Relaxed structures: Fm-3m PtIn2(111) on P-6m2 MoP(10-10)

3 cells of PtIn2(111) on 5 of MoP(10-10), with [10-1] along [1-213]; the film is strained by +0.5% and −3.6% in the plane and +2.2% along its normal. The learned potential PET-MAD placed the film on the substrate, for up to three pairs of terminations. DFT then relaxed up to 6 Å on each side of the interface, with the rest of the substrate held and the rest of the film rigid, and the same atoms of each slab alone.

The interface (24 In, 25 Mo, 25 P and 12 Pt atoms), relaxed in r2SCAN+rVV10:
86
Lattice="3.18 3.2292 0 -9.5399 6.4584 0 0 0 40.32" pbc="T T F"
Mo -3.181 3.227 6.557
Mo -0.001 3.227 6.557
Mo 3.179 3.227 6.557
Mo -6.361 6.456 6.557
Mo -3.181 6.456 6.557
P -1.591 1.611 7.261
P -4.771 4.84 7.261
P -1.591 4.84 7.261
P -7.951 8.069 7.261
P -4.771 8.069 7.261
Mo -0.001 1.614 9.165
Mo -6.361 4.843 9.165
Mo -3.181 4.843 9.165
Mo -0.001 4.843 9.165
Mo -6.361 8.072 9.165
P -1.593 3.23 10.09
P 1.587 3.23 10.09
P -7.953 6.459 10.09
P -4.773 6.459 10.09
P -1.593 6.459 10.09
Mo 0 0 11.957
Mo -3.18 3.229 11.957
Mo 0 3.229 11.957
Mo -6.36 6.458 11.957
Mo -3.18 6.458 11.957
P -1.59 1.615 12.889
P 1.59 1.615 12.889
P -4.77 4.844 12.889
P -1.59 4.844 12.889
P -4.77 8.073 12.889
Mo -6.362 4.841 14.746
Mo -3.174 4.837 14.744
Mo -6.365 8.071 14.748
Mo 0 1.614 14.761
Mo 0.006 4.828 14.758
P -4.751 3.217 15.649
P -4.775 6.455 15.645
P -1.582 3.216 15.695
P 1.602 3.222 15.722
P -7.973 6.465 15.68
Mo -3.166 6.434 17.441
Mo -3.183 3.208 17.5
Mo 0.004 3.199 17.538
Mo -6.361 6.466 17.464
Mo -0.005 0.019 17.558
P -4.797 4.849 18.445
P -4.751 8.063 18.434
P -1.586 4.829 18.535
P -1.605 1.613 18.633
P -7.91 8.037 18.777
In -0.073 3.341 20.471
In -5.217 8.558 20.83
In -4.2 4.31 20.854
Pt -7.798 7.923 21.32
Pt -2.391 2.451 21.64
Pt -3.472 6.783 21.838
In -0.644 0.638 22.504
In -1.672 4.932 22.583
In -6.015 6.115 22.587
In -7.758 7.913 24.236
In -2.424 2.495 24.367
In -3.494 6.811 24.489
Pt -0.648 0.667 25.3
Pt -1.713 4.977 25.341
Pt -5.993 6.094 25.344
In 0.05 3.156 26.304
In -4.19 4.232 26.304
In -5.25 8.538 26.304
In -0.682 0.702 28.118
In -1.742 5.008 28.118
In -5.982 6.084 28.118
Pt 0.037 3.185 29.096
Pt -4.202 4.262 29.096
Pt -5.263 8.568 29.096
In -2.42 2.437 30.067
In -3.48 6.742 30.067
In -7.72 7.819 30.067
In 0.037 3.201 31.866
In -4.203 4.278 31.866
In -5.263 8.583 31.866
Pt -2.427 2.46 32.859
Pt -3.487 6.766 32.859
Pt -7.727 7.842 32.859
In -0.65 0.642 33.755
In -1.71 4.947 33.755
In -5.95 6.024 33.755

The strained slab of Fm-3m PtIn2(111) alone (24 In and 12 Pt atoms), relaxed in r2SCAN+rVV10:
36
Lattice="3.18 3.2292 0 -9.5399 6.4584 0 0 0 26.88" pbc="T T F"
In 0.048 3.228 6.846
In -4.192 4.304 6.846
In -5.252 8.61 6.846
Pt -2.421 2.494 7.828
Pt -3.481 6.8 7.827
Pt -7.721 7.876 7.828
In -0.645 0.667 8.789
In -1.705 4.973 8.789
In -5.945 6.049 8.789
In -2.416 2.492 10.585
In -3.476 6.797 10.585
In -7.716 7.874 10.585
Pt -0.646 0.666 11.565
Pt -1.707 4.971 11.565
Pt -5.946 6.048 11.565
In 0.066 3.141 12.526
In -4.174 4.218 12.526
In -5.234 8.523 12.526
In -0.665 0.687 14.34
In -1.726 4.993 14.34
In -5.965 6.069 14.34
Pt 0.054 3.171 15.319
Pt -4.186 4.247 15.319
Pt -5.246 8.553 15.319
In -2.404 2.422 16.289
In -3.464 6.727 16.289
In -7.704 7.804 16.289
In 0.053 3.187 18.089
In -4.187 4.263 18.089
In -5.247 8.569 18.089
Pt -2.411 2.445 19.082
Pt -3.471 6.751 19.082
Pt -7.711 7.827 19.082
In -0.634 0.627 19.977
In -1.694 4.933 19.977
In -5.934 6.009 19.977
